Relaxed structures: R-3m RbLuSe2(10-14) on R-3c Al2O3(0001)

2 cells of RbLuSe2(10-14) on 4 of Al2O3(0001), with [1-210] along [10-10]; the film is strained by +3.2% and +0.0% in the plane and −0.4% along its normal. The learned potential PET-MAD placed the film on the substrate, for up to three pairs of terminations. DFT then relaxed up to 6 Å on each side of the interface, with the rest of the substrate held and the rest of the film rigid, and the same atoms of each slab alone.

The interface (64 Al, 12 Lu, 96 O, 12 Rb and 24 Se atoms), relaxed in r2SCAN+rVV10:
208
Lattice="0 8.2256 0 -9.4981 0 0 0 0 48" pbc="T T F"
Al -4.748 2.742 7.252
Al 0.001 2.742 7.252
Al -7.123 6.855 7.252
Al -2.374 6.855 7.252
O -6.249 0.062 7.445
O -1.5 0.062 7.445
O -8.694 1.268 7.445
O -3.945 1.268 7.445
O -6.427 2.781 7.444
O -1.678 2.781 7.444
O -8.623 4.175 7.445
O -3.874 4.175 7.445
O -6.32 5.381 7.445
O -1.571 5.381 7.445
O -8.802 6.894 7.444
O -4.053 6.894 7.444
Al -7.123 1.37 8.327
Al -2.374 1.37 8.327
Al -4.749 5.483 8.327
Al 0 5.483 8.327
Al -4.749 0 8.591
Al 0 0 8.591
Al -7.123 4.112 8.591
Al -2.374 4.112 8.591
O -7.861 0.089 9.591
O -3.112 0.089 9.591
O -5.646 1.371 9.592
O -0.896 1.371 9.592
O -7.864 2.649 9.591
O -3.115 2.649 9.591
O -5.486 4.202 9.591
O -0.737 4.202 9.591
O -8.02 5.484 9.592
O -3.271 5.484 9.592
O -5.489 6.762 9.591
O -0.74 6.762 9.591
Al -4.749 2.741 10.466
Al 0 2.741 10.466
Al -7.123 6.854 10.466
Al -2.375 6.854 10.466
Al -7.124 1.371 10.923
Al -2.375 1.371 10.923
Al -4.749 5.484 10.923
Al 0 5.484 10.923
O -8.771 1.482 11.768
O -4.022 1.482 11.768
O -6.203 2.742 11.768
O -1.454 2.742 11.768
O -8.771 4.001 11.768
O -4.022 4.001 11.768
O -6.396 5.595 11.768
O -1.647 5.595 11.768
O -8.578 6.855 11.768
O -3.829 6.855 11.768
O -6.396 8.114 11.768
O -1.647 8.114 11.768
Al -4.749 0 12.607
Al 0 0 12.607
Al -7.124 4.113 12.607
Al -2.375 4.113 12.607
Al -4.749 2.742 13.089
Al 0 2.742 13.089
Al -7.124 6.855 13.089
Al -2.375 6.855 13.089
O -8.044 0 13.927
O -3.295 0 13.927
O -5.476 1.26 13.927
O -0.727 1.26 13.927
O -7.851 2.853 13.927
O -3.102 2.853 13.927
O -5.669 4.113 13.927
O -0.92 4.113 13.927
O -7.851 5.372 13.927
O -3.102 5.372 13.927
O -5.476 6.966 13.927
O -0.727 6.966 13.927
Al -7.124 1.371 14.765
Al -2.375 1.371 14.765
Al -4.749 5.484 14.765
Al 0 5.484 14.765
Al -4.749 0 15.248
Al 0 0 15.248
Al -7.124 4.113 15.248
Al -2.375 4.113 15.248
O -6.396 0.111 16.086
O -1.647 0.111 16.086
O -8.578 1.371 16.086
O -3.829 1.371 16.086
O -6.396 2.631 16.086
O -1.647 2.631 16.086
O -8.771 4.224 16.086
O -4.022 4.224 16.086
O -6.203 5.484 16.086
O -1.454 5.484 16.086
O -8.771 6.743 16.086
O -4.022 6.743 16.086
Al -4.749 2.742 16.924
Al 0 2.742 16.924
Al -7.124 6.855 16.924
Al -2.375 6.855 16.924
Al -7.124 1.371 17.407
Al -2.375 1.371 17.407
Al -4.749 5.484 17.407
Al 0 5.484 17.407
O -5.476 1.482 18.245
O -0.727 1.482 18.245
O -8.044 2.742 18.245
O -3.295 2.742 18.245
O -5.476 4.001 18.245
O -0.727 4.001 18.245
O -7.851 5.595 18.245
O -3.102 5.595 18.245
O -5.669 6.855 18.245
O -0.92 6.855 18.245
O -7.851 8.114 18.245
O -3.102 8.114 18.245
Al -9.474 0 19.132
Al -4.757 0.019 19.082
Al -7.123 4.117 19.092
Al -2.393 4.091 19.098
Al -2.366 6.857 19.431
Al -4.767 2.738 19.571
Al -0.002 2.748 19.596
Al -7.114 6.848 19.579
O -6.223 0.03 20.377
O -4.009 1.274 20.394
O -6.429 2.829 20.396
O -1.664 2.844 20.431
O -3.84 4.104 20.388
O -6.409 5.356 20.391
O -3.914 6.929 20.421
O -8.765 1.242 20.462
O -8.616 4.138 20.466
O -1.661 5.473 20.477
O -8.715 6.955 20.5
O -1.517 8.169 20.468
Al -7.108 1.392 21.407
Al -4.774 5.431 21.389
Al -2.407 1.397 21.462
Al -9.482 5.476 21.515
Al -4.765 0.035 21.657
Al -7.137 4.093 21.7
Al -2.426 4.066 21.722
Al -9.454 8.22 21.8
Al -2.383 6.837 21.975
O -5.479 6.801 22.328
O -3.179 0.066 22.505
O -5.644 1.31 22.533
O -5.556 4.189 22.503
O -3.262 5.439 22.51
O -0.74 6.801 22.538
O -0.884 1.33 22.576
O -7.87 2.674 22.585
O -0.836 4.192 22.57
O -3.165 2.696 22.652
O -7.913 0.079 22.836
O -7.945 5.37 22.797
Al -4.865 2.742 23.12
Al -0.042 2.753 23.064
Al -6.991 6.817 23.066
Rb -2.656 0.696 25.049
Rb -2.684 4.925 25.092
Lu -7.608 0.752 25.186
Se -5.86 6.886 25.262
Se -5.599 2.791 25.409
Lu -7.665 4.859 25.396
Se -0.036 2.78 25.505
Se -9.494 6.917 25.617
Se -7.566 0.78 28.101
Se -7.57 4.808 28.161
Rb -4.721 6.915 28.342
Lu -0.001 2.774 28.447
Lu -9.467 6.926 28.36
Rb -4.676 2.788 28.459
Se -1.933 0.74 28.569
Se -1.922 4.846 28.571
Se -9.419 2.781 31.183
Se -9.419 6.894 31.183
Rb -6.636 0.75 31.403
Lu -1.886 0.747 31.4
Rb -6.636 4.862 31.403
Lu -1.886 4.86 31.4
Se -3.85 2.829 31.621
Se -3.85 6.941 31.621
Se -1.814 0.724 34.22
Se -1.814 4.837 34.22
Rb -8.53 2.806 34.44
Lu -3.78 2.803 34.437
Rb -8.53 6.919 34.44
Lu -3.78 6.916 34.437
Se -5.743 0.772 34.658
Se -5.743 4.885 34.658
Se -3.725 2.817 37.303
Se -3.725 6.93 37.303
Lu -5.654 0.762 37.499
Rb -0.987 0.761 37.514
Lu -5.654 4.875 37.499
Rb -0.987 4.874 37.514
Se -7.651 2.822 37.56
Se -7.651 6.934 37.56
Lu -7.758 2.822 40.247
Lu -7.758 6.935 40.247
Se -5.757 0.765 40.318
Se -5.757 4.878 40.318
Se -0.05 0.765 40.737
Rb -2.943 2.819 40.749
Se -0.05 4.878 40.737
Rb -2.943 6.932 40.749

The strained slab of R-3m RbLuSe2(10-14) alone (12 Lu, 12 Rb and 24 Se atoms), relaxed in r2SCAN+rVV10:
48
Lattice="0 8.2256 0 -9.4981 0 0 0 0 28.8" pbc="T T F"
Rb -2.718 0.724 6.57
Se -5.645 2.784 6.608
Rb -2.72 4.839 6.576
Se -5.645 6.897 6.609
Se -9.397 2.784 7.023
Se -9.396 6.897 7.022
Lu -7.43 0.728 7.103
Lu -7.43 4.841 7.103
Se -7.527 0.729 9.774
Rb -4.676 2.786 9.831
Lu -0.008 2.787 9.847
Se -7.527 4.841 9.775
Rb -4.677 6.899 9.833
Lu -0.006 6.9 9.848
Se -1.921 0.732 10.034
Se -1.921 4.845 10.034
Se -9.413 2.778 12.672
Se -9.413 6.891 12.672
Rb -6.63 0.748 12.892
Lu -1.88 0.745 12.889
Rb -6.63 4.86 12.892
Lu -1.88 4.858 12.889
Se -3.844 2.826 13.11
Se -3.844 6.939 13.11
Se -1.808 0.722 15.709
Se -1.808 4.835 15.709
Rb -8.524 2.804 15.929
Lu -3.774 2.801 15.926
Rb -8.524 6.917 15.929
Lu -3.774 6.914 15.926
Se -5.737 0.77 16.147
Se -5.737 4.883 16.147
Se -3.719 2.815 18.792
Se -3.719 6.928 18.792
Lu -5.648 0.76 18.988
Rb -0.981 0.759 19.003
Se -7.645 2.819 19.049
Lu -5.648 4.873 18.988
Rb -0.981 4.872 19.003
Se -7.645 6.932 19.049
Lu -7.753 2.82 21.736
Lu -7.753 6.932 21.736
Se -5.751 0.762 21.807
Se -5.751 4.875 21.807
Se -0.044 0.763 22.226
Rb -2.937 2.817 22.238
Se -0.044 4.876 22.226
Rb -2.937 6.929 22.238
